Relaxed crystal structures

LiAl5 (Cmmm), relaxed in r2SCAN:
{"group": "Cmmm", "cell": {"a": 4.046, "b": 11.926, "c": 3.983}, "sites": [["Li", "2a", 0, 0, 0], ["Al", "2c", 0.5, 0, 0.5], ["Al", "4i", 0, 0.3331, 0], ["Al", "4j", 0, 0.1655, 0.5]]}

Li2Al5H (R-3m), relaxed in r2SCAN:
{"group": "R-3m", "cell": {"a": 2.834, "c": 48.78}, "sites": [["Al", "3a", 0, 0, 0], ["Al", "6c", 0, 0, 0.2863], ["Al", "6c", 0, 0, 0.4273], ["Li", "6c", 0, 0, 0.1427], ["H", "3b", 0, 0, 0.5]]}

LiNi3Al4 (P4/mmm), relaxed in r2SCAN:
{"group": "P4/mmm", "cell": {"a": 2.913, "c": 11.67}, "sites": [["Li", "1a", 0, 0, 0], ["Al", "2h", 0.5, 0.5, 0.1428], ["Ni", "2g", 0, 0, 0.2572], ["Al", "2h", 0.5, 0.5, 0.3801], ["Ni", "1b", 0, 0, 0.5]]}

LiAl2H (P4/nmm), relaxed in r2SCAN:
{"group": "P4/nmm", "origin": 2, "cell": {"a": 2.751, "c": 13.561}, "sites": [["Li", "2c", 0.25, 0.25, 0.0774], ["H", "2c", 0.25, 0.25, 0.9257], ["Al", "2c", 0.25, 0.25, 0.732], ["Al", "2c", 0.25, 0.25, 0.4222]]}

Li2Al5H (I-4m2), relaxed in r2SCAN:
{"group": "I-4m2", "cell": {"a": 2.84, "c": 29.223}, "sites": [["Al", "2a", 0, 0, 0], ["Al", "4e", 0, 0, 0.4325], ["Al", "4e", 0, 0, 0.1347], ["Li", "4e", 0, 0, 0.2906], ["H", "2c", 0, 0.5, 0.25]]}

Li2Al5F (I-4m2), relaxed in r2SCAN:
{"group": "I-4m2", "cell": {"a": 2.842, "c": 29.517}, "sites": [["Al", "2a", 0, 0, 0], ["Al", "4e", 0, 0, 0.4331], ["Al", "4e", 0, 0, 0.1334], ["Li", "4e", 0, 0, 0.2913], ["F", "2c", 0, 0.5, 0.25]]}

Li2AgAl5 (P4/mmm), relaxed in r2SCAN:
{"group": "P4/mmm", "cell": {"a": 2.833, "c": 16.024}, "sites": [["Al", "1a", 0, 0, 0], ["Al", "2h", 0.5, 0.5, 0.1243], ["Al", "2g", 0, 0, 0.2473], ["Li", "2h", 0.5, 0.5, 0.3757], ["Ag", "1b", 0, 0, 0.5]]}

LiAg2Al5 (R-3m), relaxed in r2SCAN:
{"group": "R-3m", "cell": {"a": 2.865, "c": 54.49}, "sites": [["Al", "3a", 0, 0, 0], ["Al", "6c", 0, 0, 0.2915], ["Al", "6c", 0, 0, 0.4169], ["Ag", "6c", 0, 0, 0.125], ["Li", "3b", 0, 0, 0.5]]}

Li2SrAl4 (R-3m), relaxed in r2SCAN:
{"group": "R-3m", "cell": {"a": 4.473, "c": 26.042}, "sites": [["Sr", "3a", 0, 0, 0], ["Li", "6c", 0, 0, 0.1425], ["Al", "6c", 0, 0, 0.2484], ["Al", "6c", 0, 0, 0.4397]]}

Li2LaAl4 (R-3m), relaxed in r2SCAN:
{"group": "R-3m", "cell": {"a": 4.465, "c": 24.551}, "sites": [["La", "3a", 0, 0, 0], ["Li", "6c", 0, 0, 0.1427], ["Al", "6c", 0, 0, 0.2546], ["Al", "6c", 0, 0, 0.436]]}

Li2LaAl4 (R-3m), relaxed in PBEsol:
{"group": "R-3m", "cell": {"a": 4.453, "c": 23.921}, "sites": [["La", "3a", 0, 0, 0], ["Li", "6c", 0, 0, 0.1423], ["Al", "6c", 0, 0, 0.2568], ["Al", "6c", 0, 0, 0.4353]]}

LiTi3Al4 (P4/mmm), relaxed in PBEsol:
{"group": "P4/mmm", "cell": {"a": 2.858, "c": 15.231}, "sites": [["Li", "1a", 0, 0, 0], ["Al", "2h", 0.5, 0.5, 0.1192], ["Ti", "2g", 0, 0, 0.2427], ["Al", "2h", 0.5, 0.5, 0.3719], ["Ti", "1b", 0, 0, 0.5]]}

LiBaAl3 (I4mm), relaxed in PBEsol:
{"group": "I4mm", "cell": {"a": 4.333, "c": 12.361}, "sites": [["Ba", "2a", 0, 0, 0], ["Al", "4b", 0, 0.5, 0.2506], ["Al", "2a", 0, 0, 0.3808], ["Li", "2a", 0, 0, 0.6138]]}

LiRu3Al4 (P4/mmm), relaxed in r2SCAN:
{"group": "P4/mmm", "cell": {"a": 3.041, "c": 11.853}, "sites": [["Li", "1a", 0, 0, 0], ["Al", "2h", 0.5, 0.5, 0.1415], ["Ru", "2g", 0, 0, 0.2489], ["Al", "2h", 0.5, 0.5, 0.3776], ["Ru", "1b", 0, 0, 0.5]]}

LiRe2Al4 (I4/mmm), relaxed in PBEsol:
{"group": "I4/mmm", "cell": {"a": 3.196, "c": 19.745}, "sites": [["Li", "2a", 0, 0, 0], ["Re", "4e", 0, 0, 0.1466], ["Al", "4e", 0, 0, 0.2872], ["Al", "4e", 0, 0, 0.4217]]}

LiFe2Al3 (Pmmm), relaxed in r2SCAN:
{"group": "Pmmm", "cell": {"a": 2.858, "b": 3.174, "c": 8.645}, "sites": [["Li", "1a", 0, 0, 0], ["Fe", "2q", 0, 0, 0.3395], ["Al", "1h", 0.5, 0.5, 0.5], ["Al", "2t", 0.5, 0.5, 0.1821]]}

Li2Al5H (I4mm), relaxed in r2SCAN:
{"group": "I4mm", "cell": {"a": 2.828, "c": 29.48}, "sites": [["Al", "2a", 0, 0, 0], ["Al", "2a", 0, 0, 0.5669], ["Al", "2a", 0, 0, 0.1338], ["Al", "2a", 0, 0, 0.8665], ["Al", "2a", 0, 0, 0.4329], ["Li", "2a", 0, 0, 0.7187], ["Li", "2a", 0, 0, 0.2999], ["H", "2a", 0, 0, 0.2388]]}

LiAl7 (P4/mmm), relaxed in PBEsol:
{"group": "P4/mmm", "cell": {"a": 2.842, "c": 16.088}, "sites": [["Li", "1a", 0, 0, 0], ["Al", "2h", 0.5, 0.5, 0.1284], ["Al", "2g", 0, 0, 0.253], ["Al", "2h", 0.5, 0.5, 0.3771], ["Al", "1b", 0, 0, 0.5]]}

LiAl3 (P4/mmm), relaxed in r2SCAN:
{"group": "P4/mmm", "cell": {"a": 2.823, "c": 16.339}, "sites": [["Al", "1a", 0, 0, 0], ["Al", "2h", 0.5, 0.5, 0.1216], ["Al", "2g", 0, 0, 0.2428], ["Li", "2h", 0.5, 0.5, 0.3716], ["Al", "1b", 0, 0, 0.5]]}
